Relaxed structures from a DFT study of these cases:
- a 2-atom Co cluster on bare TiC(100)
- a single Co adatom on bare TiC(100)
- a 3-atom Co cluster on bare TiC(100)
- a 4-atom Co cluster on bare TiC(100)
- a 5-atom Co cluster on bare TiC(100)
- a 6-atom Co cluster on bare TiC(100)

They can include metastable forms and reference structures, such as a clean host or a free molecule. Learned potentials proposed many of the starting structures, and made any amorphous part.

A slab (C52Co5Ti52, net moment 8.3 μB), relaxed in r2SCAN+rVV10 with the first 52 atoms held:
109
Lattice="11.0156 0 0 0 11.0156 0 0 0 25" pbc="T T F"
C 0 0 2
Ti 2.118 0.424 2
C 4.237 0.847 2
Ti 6.355 1.271 2
C 8.474 1.695 2
Ti 10.592 2.118 2
C 1.695 2.542 2
Ti 3.813 2.966 2
C 5.932 3.389 2
Ti 8.05 3.813 2
C 10.168 4.237 2
Ti 1.271 4.66 2
C 3.389 5.084 2
Ti 5.508 5.508 2
C 7.626 5.932 2
Ti 9.745 6.355 2
C 0.847 6.779 2
Ti 2.966 7.202 2
C 5.084 7.626 2
Ti 7.202 8.05 2
C 9.321 8.474 2
Ti 0.424 8.897 2
C 2.542 9.321 2
Ti 4.66 9.745 2
C 6.779 10.168 2
Ti 8.897 10.592 2
Ti 0 0 4.16
C 2.118 0.424 4.16
Ti 4.237 0.847 4.16
C 6.355 1.271 4.16
Ti 8.474 1.695 4.16
C 10.592 2.118 4.16
Ti 1.695 2.542 4.16
C 3.813 2.966 4.16
Ti 5.932 3.389 4.16
C 8.05 3.813 4.16
Ti 10.168 4.237 4.16
C 1.271 4.66 4.16
Ti 3.389 5.084 4.16
C 5.508 5.508 4.16
Ti 7.626 5.932 4.16
C 9.745 6.355 4.16
Ti 0.847 6.779 4.16
C 2.966 7.202 4.16
Ti 5.084 7.626 4.16
C 7.202 8.05 4.16
Ti 9.321 8.474 4.16
C 0.424 8.897 4.16
Ti 2.542 9.321 4.16
C 4.66 9.745 4.16
Ti 6.779 10.168 4.16
C 8.897 10.592 4.16
Ti 2.119 0.421 6.288
C 4.235 0.846 6.325
Ti 6.348 1.269 6.3
C 8.474 1.695 6.302
Ti 10.599 2.12 6.3
C 1.696 2.544 6.325
Ti 3.813 2.969 6.288
C 5.928 3.391 6.337
Ti 8.048 3.82 6.3
C 10.17 4.24 6.337
Ti 1.275 4.665 6.29
C 3.387 5.087 6.314
Ti 5.503 5.511 6.29
C 7.625 5.933 6.325
Ti 9.748 6.356 6.288
C 0.85 6.781 6.314
Ti 2.966 7.202 6.285
C 5.081 7.624 6.314
Ti 7.199 8.049 6.288
C 9.322 8.472 6.325
Ti 0.429 8.893 6.29
C 2.544 9.318 6.314
Ti 4.657 9.739 6.29
C 6.777 10.165 6.337
Ti 8.899 10.585 6.3
C 0.003 11.014 6.337
Ti 4.195 0.832 8.395
Ti 8.474 1.695 8.355
Ti 1.736 2.557 8.395
Ti 5.868 3.434 8.419
Ti 10.213 4.301 8.419
Ti 3.379 5.1 8.391
Ti 7.611 5.973 8.395
Ti 0.863 6.789 8.391
Ti 5.068 7.616 8.391
Ti 9.336 8.432 8.395
Ti 2.552 9.305 8.391
Ti 6.734 10.104 8.419
Ti 0.064 10.971 8.419
C 2.128 0.413 8.5
C 6.292 1.259 8.546
C 10.655 2.13 8.546
C 3.804 2.977 8.5
C 8.038 3.876 8.546
C 1.279 4.677 8.499
C 5.491 5.516 8.499
C 9.755 6.365 8.5
C 2.966 7.202 8.498
C 7.192 8.04 8.5
C 0.44 8.889 8.499
C 4.652 9.728 8.499
C 8.909 10.529 8.546
Co 8.79 0.12 10.292
Co 6.899 1.379 10.292
Co 10.048 2.011 10.292
Co 8.157 3.269 10.292
Co 8.474 1.695 11.995

A slab (C52Co5Ti52, net moment 8.5 μB), relaxed in r2SCAN+rVV10 with the first 52 atoms held:
109
Lattice="11.0156 0 0 0 11.0156 0 0 0 25" pbc="T T F"
C 0 0 2
Ti 2.118 0.424 2
C 4.237 0.847 2
Ti 6.355 1.271 2
C 8.474 1.695 2
Ti 10.592 2.118 2
C 1.695 2.542 2
Ti 3.813 2.966 2
C 5.932 3.389 2
Ti 8.05 3.813 2
C 10.168 4.237 2
Ti 1.271 4.66 2
C 3.389 5.084 2
Ti 5.508 5.508 2
C 7.626 5.932 2
Ti 9.745 6.355 2
C 0.847 6.779 2
Ti 2.966 7.202 2
C 5.084 7.626 2
Ti 7.202 8.05 2
C 9.321 8.474 2
Ti 0.424 8.897 2
C 2.542 9.321 2
Ti 4.66 9.745 2
C 6.779 10.168 2
Ti 8.897 10.592 2
Ti 0 0 4.16
C 2.118 0.424 4.16
Ti 4.237 0.847 4.16
C 6.355 1.271 4.16
Ti 8.474 1.695 4.16
C 10.592 2.118 4.16
Ti 1.695 2.542 4.16
C 3.813 2.966 4.16
Ti 5.932 3.389 4.16
C 8.05 3.813 4.16
Ti 10.168 4.237 4.16
C 1.271 4.66 4.16
Ti 3.389 5.084 4.16
C 5.508 5.508 4.16
Ti 7.626 5.932 4.16
C 9.745 6.355 4.16
Ti 0.847 6.779 4.16
C 2.966 7.202 4.16
Ti 5.084 7.626 4.16
C 7.202 8.05 4.16
Ti 9.321 8.474 4.16
C 0.424 8.897 4.16
Ti 2.542 9.321 4.16
C 4.66 9.745 4.16
Ti 6.779 10.168 4.16
C 8.897 10.592 4.16
C 11.011 0.002 6.337
Ti 2.115 0.431 6.298
C 4.239 0.851 6.335
Ti 6.36 1.276 6.288
C 8.471 1.697 6.316
Ti 10.587 2.122 6.29
C 1.693 2.543 6.328
Ti 3.816 2.968 6.288
C 5.934 3.392 6.315
Ti 8.05 3.813 6.285
C 10.166 4.234 6.315
Ti 1.268 4.658 6.288
C 3.391 5.083 6.328
Ti 5.513 5.505 6.29
C 7.629 5.929 6.316
Ti 9.74 6.35 6.288
C 0.845 6.775 6.335
Ti 2.969 7.195 6.297
C 5.088 7.624 6.337
Ti 7.203 8.047 6.29
C 9.32 8.472 6.327
Ti 0.414 8.896 6.297
C 2.542 9.321 6.308
Ti 4.67 9.746 6.297
C 6.78 10.169 6.327
Ti 8.897 10.595 6.29
Ti 2.542 9.321 8.35
Ti 10.951 0.045 8.421
Ti 4.282 0.912 8.408
Ti 8.463 1.711 8.391
Ti 1.68 2.581 8.398
Ti 5.947 3.4 8.39
Ti 10.153 4.226 8.39
Ti 3.404 5.045 8.398
Ti 7.636 5.915 8.391
Ti 0.802 6.714 8.408
Ti 5.149 7.582 8.421
Ti 9.281 8.459 8.397
Ti 6.819 10.183 8.397
C 2.111 0.481 8.543
C 6.361 1.286 8.501
C 10.573 2.127 8.5
C 3.823 2.975 8.502
C 8.05 3.813 8.498
C 1.261 4.651 8.502
C 5.527 5.5 8.5
C 9.739 6.34 8.501
C 2.973 7.145 8.543
C 7.215 8.038 8.501
C 0.369 8.882 8.543
C 4.715 9.76 8.543
C 8.885 10.604 8.501
Co 2.913 7.719 10.295
Co 0.917 9.047 10.296
Co 4.165 9.594 10.296
Co 2.171 10.92 10.295
Co 2.542 9.32 11.926

A slab (C52Co5Ti52, net moment 8.8 μB), relaxed in r2SCAN+rVV10 with the first 52 atoms held:
109
Lattice="11.0156 0 0 0 11.0156 0 0 0 25" pbc="T T F"
C 0 0 2
Ti 2.118 0.424 2
C 4.237 0.847 2
Ti 6.355 1.271 2
C 8.474 1.695 2
Ti 10.592 2.118 2
C 1.695 2.542 2
Ti 3.813 2.966 2
C 5.932 3.389 2
Ti 8.05 3.813 2
C 10.168 4.237 2
Ti 1.271 4.66 2
C 3.389 5.084 2
Ti 5.508 5.508 2
C 7.626 5.932 2
Ti 9.745 6.355 2
C 0.847 6.779 2
Ti 2.966 7.202 2
C 5.084 7.626 2
Ti 7.202 8.05 2
C 9.321 8.474 2
Ti 0.424 8.897 2
C 2.542 9.321 2
Ti 4.66 9.745 2
C 6.779 10.168 2
Ti 8.897 10.592 2
Ti 0 0 4.16
C 2.118 0.424 4.16
Ti 4.237 0.847 4.16
C 6.355 1.271 4.16
Ti 8.474 1.695 4.16
C 10.592 2.118 4.16
Ti 1.695 2.542 4.16
C 3.813 2.966 4.16
Ti 5.932 3.389 4.16
C 8.05 3.813 4.16
Ti 10.168 4.237 4.16
C 1.271 4.66 4.16
Ti 3.389 5.084 4.16
C 5.508 5.508 4.16
Ti 7.626 5.932 4.16
C 9.745 6.355 4.16
Ti 0.847 6.779 4.16
C 2.966 7.202 4.16
Ti 5.084 7.626 4.16
C 7.202 8.05 4.16
Ti 9.321 8.474 4.16
C 0.424 8.897 4.16
Ti 2.542 9.321 4.16
C 4.66 9.745 4.16
Ti 6.779 10.168 4.16
C 8.897 10.592 4.16
Ti 10.592 2.115 6.194
C 11.012 0.01 6.333
Ti 2.106 0.43 6.3
C 4.231 0.843 6.329
Ti 6.335 1.26 6.273
C 8.48 1.693 6.319
C 1.688 2.537 6.317
Ti 3.833 2.97 6.272
C 5.932 3.392 6.323
Ti 8.053 3.809 6.301
C 10.171 4.232 6.287
Ti 1.273 4.655 6.301
C 3.392 5.09 6.327
Ti 5.513 5.513 6.29
C 7.63 5.932 6.345
Ti 9.739 6.369 6.277
C 0.845 6.777 6.345
Ti 2.972 7.199 6.292
C 5.083 7.627 6.32
Ti 7.202 8.057 6.301
C 9.318 8.477 6.348
Ti 0.429 8.879 6.287
C 2.543 9.326 6.337
Ti 4.651 9.743 6.294
C 6.781 10.166 6.335
Ti 8.902 10.605 6.301
Ti 10.148 4.357 8.339
Ti 4.261 0.831 8.406
Ti 8.275 1.661 8.395
Ti 1.889 2.583 8.392
Ti 5.9 3.402 8.394
Ti 3.429 5.112 8.398
Ti 7.567 5.955 8.425
Ti 0.898 6.809 8.427
Ti 5.08 7.629 8.393
Ti 9.295 8.474 8.421
Ti 2.572 9.294 8.412
Ti 6.737 10.14 8.411
Ti 0.037 10.84 8.42
C 6.318 1.263 8.497
C 3.846 2.973 8.492
C 5.512 5.514 8.509
C 2.97 7.207 8.514
C 7.194 8.053 8.513
C 0.435 8.875 8.51
C 4.66 9.743 8.511
C 8.053 3.769 8.602
C 1.292 4.619 8.601
C 9.741 6.382 8.611
C 2.085 0.452 8.678
C 8.917 10.626 8.68
Co 9.572 0.724 10.227
Co 1.054 1.221 10.227
Co 9.075 3.281 10.218
Co 0.535 3.776 10.219
Co 9.884 5.665 10.368
C 10.568 2.243 10.639

A slab (C52Co5Ti52, net moment 8.3 μB), relaxed in RPBE with the first 52 atoms held:
109
Lattice="11.0156 0 0 0 11.0156 0 0 0 25" pbc="T T F"
C 0 0 2
Ti 2.118 0.424 2
C 4.237 0.847 2
Ti 6.355 1.271 2
C 8.474 1.695 2
Ti 10.592 2.118 2
C 1.695 2.542 2
Ti 3.813 2.966 2
C 5.932 3.389 2
Ti 8.05 3.813 2
C 10.168 4.237 2
Ti 1.271 4.66 2
C 3.389 5.084 2
Ti 5.508 5.508 2
C 7.626 5.932 2
Ti 9.745 6.355 2
C 0.847 6.779 2
Ti 2.966 7.202 2
C 5.084 7.626 2
Ti 7.202 8.05 2
C 9.321 8.474 2
Ti 0.424 8.897 2
C 2.542 9.321 2
Ti 4.66 9.745 2
C 6.779 10.168 2
Ti 8.897 10.592 2
Ti 0 0 4.16
C 2.118 0.424 4.16
Ti 4.237 0.847 4.16
C 6.355 1.271 4.16
Ti 8.474 1.695 4.16
C 10.592 2.118 4.16
Ti 1.695 2.542 4.16
C 3.813 2.966 4.16
Ti 5.932 3.389 4.16
C 8.05 3.813 4.16
Ti 10.168 4.237 4.16
C 1.271 4.66 4.16
Ti 3.389 5.084 4.16
C 5.508 5.508 4.16
Ti 7.626 5.932 4.16
C 9.745 6.355 4.16
Ti 0.847 6.779 4.16
C 2.966 7.202 4.16
Ti 5.084 7.626 4.16
C 7.202 8.05 4.16
Ti 9.321 8.474 4.16
C 0.424 8.897 4.16
Ti 2.542 9.321 4.16
C 4.66 9.745 4.16
Ti 6.779 10.168 4.16
C 8.897 10.592 4.16
C 11.002 0.001 6.346
Ti 2.113 0.433 6.33
Ti 6.357 1.274 6.312
Ti 10.593 2.118 6.317
Ti 3.821 2.971 6.307
C 5.935 3.394 6.342
Ti 8.054 3.812 6.318
Ti 1.27 4.657 6.32
Ti 5.513 5.507 6.314
C 7.628 5.929 6.343
Ti 9.741 6.352 6.314
Ti 2.967 7.199 6.325
Ti 7.199 8.048 6.316
Ti 0.417 8.888 6.318
C 2.544 9.316 6.321
Ti 4.665 9.746 6.317
Ti 8.893 10.592 6.314
C 4.247 0.854 6.354
C 8.476 1.697 6.358
C 1.689 2.548 6.355
C 10.168 4.229 6.36
C 3.392 5.085 6.353
C 0.845 6.777 6.363
C 5.086 7.628 6.368
C 9.319 8.468 6.354
C 6.772 10.167 6.356
Ti 5.946 3.406 8.441
Ti 3.41 5.055 8.446
Ti 7.629 5.919 8.442
Ti 9.276 8.45 8.45
Ti 2.547 9.32 8.398
C 2.145 0.453 8.491
Ti 4.29 0.908 8.454
Ti 8.437 1.7 8.457
Ti 1.73 2.593 8.473
Ti 10.151 4.257 8.461
Ti 0.807 6.727 8.468
Ti 5.14 7.592 8.474
Ti 6.806 10.176 8.454
Ti 10.938 10.993 8.456
C 6.37 1.288 8.57
C 3.832 2.984 8.574
C 8.047 3.816 8.574
C 1.273 4.664 8.575
C 5.525 5.507 8.574
C 9.739 6.336 8.578
C 2.977 7.157 8.638
C 7.207 8.037 8.575
C 0.376 8.885 8.637
C 8.868 10.581 8.561
C 10.578 2.126 8.708
C 4.691 9.764 8.695
Co 2.055 0.184 10.278
Co 0.15 1.565 10.399
Co 2.8 7.742 10.392
Co 0.997 9.163 10.402
Co 3.934 9.756 10.43

A slab (C52Co5Ti52, net moment 7.9 μB), relaxed in RPBE with the first 52 atoms held:
109
Lattice="11.0156 0 0 0 11.0156 0 0 0 25" pbc="T T F"
C 0 0 2
Ti 2.118 0.424 2
C 4.237 0.847 2
Ti 6.355 1.271 2
C 8.474 1.695 2
Ti 10.592 2.118 2
C 1.695 2.542 2
Ti 3.813 2.966 2
C 5.932 3.389 2
Ti 8.05 3.813 2
C 10.168 4.237 2
Ti 1.271 4.66 2
C 3.389 5.084 2
Ti 5.508 5.508 2
C 7.626 5.932 2
Ti 9.745 6.355 2
C 0.847 6.779 2
Ti 2.966 7.202 2
C 5.084 7.626 2
Ti 7.202 8.05 2
C 9.321 8.474 2
Ti 0.424 8.897 2
C 2.542 9.321 2
Ti 4.66 9.745 2
C 6.779 10.168 2
Ti 8.897 10.592 2
Ti 0 0 4.16
C 2.118 0.424 4.16
Ti 4.237 0.847 4.16
C 6.355 1.271 4.16
Ti 8.474 1.695 4.16
C 10.592 2.118 4.16
Ti 1.695 2.542 4.16
C 3.813 2.966 4.16
Ti 5.932 3.389 4.16
C 8.05 3.813 4.16
Ti 10.168 4.237 4.16
C 1.271 4.66 4.16
Ti 3.389 5.084 4.16
C 5.508 5.508 4.16
Ti 7.626 5.932 4.16
C 9.745 6.355 4.16
Ti 0.847 6.779 4.16
C 2.966 7.202 4.16
Ti 5.084 7.626 4.16
C 7.202 8.05 4.16
Ti 9.321 8.474 4.16
C 0.424 8.897 4.16
Ti 2.542 9.321 4.16
C 4.66 9.745 4.16
Ti 6.779 10.168 4.16
C 8.897 10.592 4.16
Ti 2.119 0.421 6.313
Ti 6.351 1.27 6.331
C 8.474 1.695 6.335
Ti 10.596 2.119 6.331
Ti 3.813 2.968 6.313
Ti 8.049 3.817 6.331
Ti 1.274 4.664 6.315
C 3.388 5.087 6.342
Ti 5.504 5.511 6.314
Ti 9.747 6.356 6.313
C 0.85 6.781 6.342
Ti 2.966 7.202 6.309
C 5.082 7.624 6.341
Ti 7.2 8.049 6.313
Ti 0.428 8.894 6.315
C 2.544 9.319 6.341
Ti 4.657 9.741 6.314
Ti 8.898 10.588 6.331
C 4.235 0.846 6.354
C 1.696 2.544 6.354
C 5.928 3.391 6.364
C 10.17 4.241 6.364
C 7.625 5.933 6.354
C 9.322 8.472 6.354
C 6.777 10.164 6.364
C 0.004 11.014 6.364
Ti 4.196 0.832 8.448
Ti 8.473 1.695 8.428
Ti 1.736 2.557 8.448
Ti 3.38 5.1 8.441
Ti 7.611 5.973 8.448
Ti 0.863 6.788 8.442
Ti 5.068 7.617 8.442
Ti 9.336 8.433 8.448
Ti 2.551 9.305 8.442
Ti 5.87 3.433 8.47
Ti 10.211 4.298 8.47
Ti 6.736 10.107 8.47
Ti 0.061 10.973 8.47
C 2.129 0.412 8.57
C 6.294 1.259 8.616
C 10.653 2.131 8.616
C 3.802 2.977 8.57
C 8.038 3.874 8.616
C 1.28 4.678 8.569
C 5.49 5.516 8.569
C 9.756 6.366 8.57
C 2.966 7.202 8.569
C 7.191 8.039 8.57
C 0.441 8.889 8.569
C 4.652 9.727 8.569
C 8.909 10.531 8.616
Co 8.797 0.079 10.389
Co 6.858 1.371 10.389
Co 10.089 2.018 10.389
Co 8.15 3.31 10.389
Co 8.474 1.695 12.092

A slab (C52Co6Ti52, net moment 11.9 μB), relaxed in r2SCAN+rVV10 with the first 52 atoms held:
110
Lattice="11.0156 0 0 0 11.0156 0 0 0 25" pbc="T T F"
C 0 0 2
Ti 2.118 0.424 2
C 4.237 0.847 2
Ti 6.355 1.271 2
C 8.474 1.695 2
Ti 10.592 2.118 2
C 1.695 2.542 2
Ti 3.813 2.966 2
C 5.932 3.389 2
Ti 8.05 3.813 2
C 10.168 4.237 2
Ti 1.271 4.66 2
C 3.389 5.084 2
Ti 5.508 5.508 2
C 7.626 5.932 2
Ti 9.745 6.355 2
C 0.847 6.779 2
Ti 2.966 7.202 2
C 5.084 7.626 2
Ti 7.202 8.05 2
C 9.321 8.474 2
Ti 0.424 8.897 2
C 2.542 9.321 2
Ti 4.66 9.745 2
C 6.779 10.168 2
Ti 8.897 10.592 2
Ti 0 0 4.16
C 2.118 0.424 4.16
Ti 4.237 0.847 4.16
C 6.355 1.271 4.16
Ti 8.474 1.695 4.16
C 10.592 2.118 4.16
Ti 1.695 2.542 4.16
C 3.813 2.966 4.16
Ti 5.932 3.389 4.16
C 8.05 3.813 4.16
Ti 10.168 4.237 4.16
C 1.271 4.66 4.16
Ti 3.389 5.084 4.16
C 5.508 5.508 4.16
Ti 7.626 5.932 4.16
C 9.745 6.355 4.16
Ti 0.847 6.779 4.16
C 2.966 7.202 4.16
Ti 5.084 7.626 4.16
C 7.202 8.05 4.16
Ti 9.321 8.474 4.16
C 0.424 8.897 4.16
Ti 2.542 9.321 4.16
C 4.66 9.745 4.16
Ti 6.779 10.168 4.16
C 8.897 10.592 4.16
Ti 2.121 0.419 6.29
C 4.236 0.847 6.342
Ti 6.353 1.268 6.294
C 8.465 1.69 6.329
Ti 10.583 2.105 6.293
C 1.706 2.535 6.295
Ti 3.817 2.966 6.291
C 5.931 3.389 6.339
Ti 8.046 3.813 6.292
C 10.157 4.244 6.295
Ti 1.28 4.674 6.292
C 3.398 5.089 6.329
Ti 5.51 5.511 6.294
C 7.627 5.932 6.342
Ti 9.742 6.36 6.29
C 0.848 6.786 6.327
Ti 2.973 7.21 6.283
C 5.085 7.63 6.32
Ti 7.201 8.05 6.29
C 9.319 8.471 6.327
Ti 0.424 8.897 6.291
C 2.544 9.324 6.327
Ti 4.661 9.745 6.29
C 6.778 10.165 6.32
Ti 8.89 10.585 6.283
C 11.014 11.009 6.327
Ti 1.694 2.541 8.337
Ti 10.169 4.237 8.337
Ti 4.274 0.816 8.423
Ti 8.438 1.641 8.41
Ti 5.931 3.389 8.409
Ti 3.425 5.138 8.41
Ti 7.589 5.963 8.423
Ti 0.88 6.829 8.404
Ti 5.089 7.641 8.394
Ti 9.308 8.494 8.401
Ti 2.555 9.301 8.401
Ti 6.774 10.153 8.394
Ti 10.983 10.965 8.404
C 6.349 1.25 8.508
C 10.57 2.087 8.459
C 1.293 4.692 8.458
C 5.514 5.529 8.508
C 2.976 7.218 8.509
C 7.194 8.051 8.507
C 0.424 8.897 8.499
C 4.669 9.743 8.507
C 8.887 10.577 8.509
C 2.119 0.38 8.577
C 3.849 2.983 8.582
C 8.014 3.795 8.582
C 9.744 6.399 8.577
Co 1.796 1.016 10.323
Co 10.83 2.461 10.27
Co 3.121 3.033 10.331
Co 8.742 3.746 10.33
Co 1.034 4.319 10.27
Co 10.067 5.762 10.324

A slab (C52Co6Ti52, net moment 11.6 μB), relaxed in r2SCAN+rVV10 with the first 52 atoms held:
110
Lattice="11.0156 0 0 0 11.0156 0 0 0 25" pbc="T T F"
C 0 0 2
Ti 2.118 0.424 2
C 4.237 0.847 2
Ti 6.355 1.271 2
C 8.474 1.695 2
Ti 10.592 2.118 2
C 1.695 2.542 2
Ti 3.813 2.966 2
C 5.932 3.389 2
Ti 8.05 3.813 2
C 10.168 4.237 2
Ti 1.271 4.66 2
C 3.389 5.084 2
Ti 5.508 5.508 2
C 7.626 5.932 2
Ti 9.745 6.355 2
C 0.847 6.779 2
Ti 2.966 7.202 2
C 5.084 7.626 2
Ti 7.202 8.05 2
C 9.321 8.474 2
Ti 0.424 8.897 2
C 2.542 9.321 2
Ti 4.66 9.745 2
C 6.779 10.168 2
Ti 8.897 10.592 2
Ti 0 0 4.16
C 2.118 0.424 4.16
Ti 4.237 0.847 4.16
C 6.355 1.271 4.16
Ti 8.474 1.695 4.16
C 10.592 2.118 4.16
Ti 1.695 2.542 4.16
C 3.813 2.966 4.16
Ti 5.932 3.389 4.16
C 8.05 3.813 4.16
Ti 10.168 4.237 4.16
C 1.271 4.66 4.16
Ti 3.389 5.084 4.16
C 5.508 5.508 4.16
Ti 7.626 5.932 4.16
C 9.745 6.355 4.16
Ti 0.847 6.779 4.16
C 2.966 7.202 4.16
Ti 5.084 7.626 4.16
C 7.202 8.05 4.16
Ti 9.321 8.474 4.16
C 0.424 8.897 4.16
Ti 2.542 9.321 4.16
C 4.66 9.745 4.16
Ti 6.779 10.168 4.16
C 8.897 10.592 4.16
C 11.004 0.005 6.31
Ti 2.114 0.436 6.301
C 4.247 0.855 6.323
Ti 6.357 1.277 6.286
C 8.477 1.699 6.33
Ti 10.59 2.118 6.288
C 1.688 2.547 6.334
Ti 3.82 2.973 6.283
C 5.932 3.393 6.317
Ti 8.053 3.812 6.293
C 10.167 4.229 6.332
Ti 1.269 4.659 6.298
C 3.39 5.088 6.33
Ti 5.511 5.508 6.292
C 7.627 5.929 6.318
Ti 9.74 6.351 6.29
C 0.846 6.776 6.338
Ti 2.968 7.197 6.294
C 5.085 7.625 6.339
Ti 7.2 8.045 6.288
C 9.317 8.467 6.324
Ti 0.413 8.888 6.292
C 2.545 9.315 6.304
Ti 4.672 9.745 6.289
C 6.775 10.168 6.323
Ti 8.893 10.594 6.285
Ti 2.542 9.337 8.339
C 2.163 0.451 8.446
Ti 4.279 0.905 8.394
Ti 8.44 1.702 8.405
Ti 1.721 2.587 8.416
Ti 5.943 3.404 8.392
Ti 10.149 4.251 8.408
Ti 3.405 5.059 8.402
Ti 7.627 5.92 8.393
Ti 0.807 6.732 8.419
Ti 5.132 7.592 8.424
Ti 9.271 8.455 8.394
Ti 6.808 10.179 8.392
Ti 10.943 10.996 8.388
C 6.369 1.288 8.501
C 3.823 2.98 8.507
C 8.045 3.817 8.502
C 1.27 4.661 8.503
C 5.522 5.504 8.503
C 9.739 6.34 8.512
C 7.207 8.035 8.504
C 0.375 8.882 8.528
C 4.712 9.763 8.541
C 8.867 10.585 8.485
C 10.575 2.127 8.643
C 2.968 7.163 8.582
Co 2.014 0.168 10.271
Co 2.851 7.824 10.329
Co 0.791 9.283 10.302
Co 4.118 9.712 10.303
Co 0.051 1.434 10.372
Co 2.479 9.601 11.869

A slab (C52Co6Ti52, net moment 10.8 μB), relaxed in RPBE with the first 52 atoms held:
110
Lattice="11.0156 0 0 0 11.0156 0 0 0 25" pbc="T T F"
C 0 0 2
Ti 2.118 0.424 2
C 4.237 0.847 2
Ti 6.355 1.271 2
C 8.474 1.695 2
Ti 10.592 2.118 2
C 1.695 2.542 2
Ti 3.813 2.966 2
C 5.932 3.389 2
Ti 8.05 3.813 2
C 10.168 4.237 2
Ti 1.271 4.66 2
C 3.389 5.084 2
Ti 5.508 5.508 2
C 7.626 5.932 2
Ti 9.745 6.355 2
C 0.847 6.779 2
Ti 2.966 7.202 2
C 5.084 7.626 2
Ti 7.202 8.05 2
C 9.321 8.474 2
Ti 0.424 8.897 2
C 2.542 9.321 2
Ti 4.66 9.745 2
C 6.779 10.168 2
Ti 8.897 10.592 2
Ti 0 0 4.16
C 2.118 0.424 4.16
Ti 4.237 0.847 4.16
C 6.355 1.271 4.16
Ti 8.474 1.695 4.16
C 10.592 2.118 4.16
Ti 1.695 2.542 4.16
C 3.813 2.966 4.16
Ti 5.932 3.389 4.16
C 8.05 3.813 4.16
Ti 10.168 4.237 4.16
C 1.271 4.66 4.16
Ti 3.389 5.084 4.16
C 5.508 5.508 4.16
Ti 7.626 5.932 4.16
C 9.745 6.355 4.16
Ti 0.847 6.779 4.16
C 2.966 7.202 4.16
Ti 5.084 7.626 4.16
C 7.202 8.05 4.16
Ti 9.321 8.474 4.16
C 0.424 8.897 4.16
Ti 2.542 9.321 4.16
C 4.66 9.745 4.16
Ti 6.779 10.168 4.16
C 8.897 10.592 4.16
Ti 2.121 0.421 6.318
Ti 6.352 1.269 6.321
Ti 10.585 2.107 6.321
C 1.706 2.535 6.316
Ti 3.816 2.966 6.32
Ti 8.047 3.813 6.321
C 10.157 4.243 6.316
Ti 1.278 4.671 6.321
Ti 5.511 5.51 6.321
Ti 9.742 6.358 6.318
Ti 2.973 7.209 6.309
C 5.085 7.63 6.345
Ti 7.202 8.049 6.317
Ti 0.424 8.897 6.316
Ti 4.661 9.745 6.317
C 6.778 10.165 6.345
Ti 8.89 10.585 6.309
C 4.237 0.847 6.371
C 8.464 1.689 6.356
C 5.931 3.389 6.37
C 3.399 5.09 6.356
C 7.626 5.932 6.371
C 0.848 6.787 6.354
C 9.319 8.469 6.355
C 2.544 9.325 6.355
C -0.001 11.007 6.354
Ti 1.7 2.539 8.397
Ti 10.163 4.239 8.397
Ti 5.09 7.643 8.444
Ti 6.773 10.152 8.444
Ti 4.278 0.813 8.479
Ti 8.435 1.638 8.463
C 10.57 2.087 8.513
Ti 5.931 3.389 8.469
C 1.293 4.692 8.513
Ti 3.428 5.141 8.463
Ti 7.585 5.966 8.479
Ti 0.88 6.832 8.458
Ti 9.307 8.496 8.454
Ti 2.556 9.299 8.454
Ti 10.983 10.962 8.459
C 6.351 1.25 8.578
C 5.512 5.529 8.579
C 2.975 7.221 8.578
C 7.194 8.05 8.577
C 0.424 8.897 8.571
C 4.669 9.744 8.577
C 8.888 10.574 8.578
C 2.116 0.389 8.681
C 3.842 2.982 8.687
C 8.021 3.797 8.687
C 9.747 6.39 8.681
Co 10.812 2.436 10.306
Co 1.051 4.344 10.305
Co 1.813 1.072 10.423
Co 3.079 2.997 10.431
Co 8.784 3.782 10.43
Co 10.049 5.707 10.423
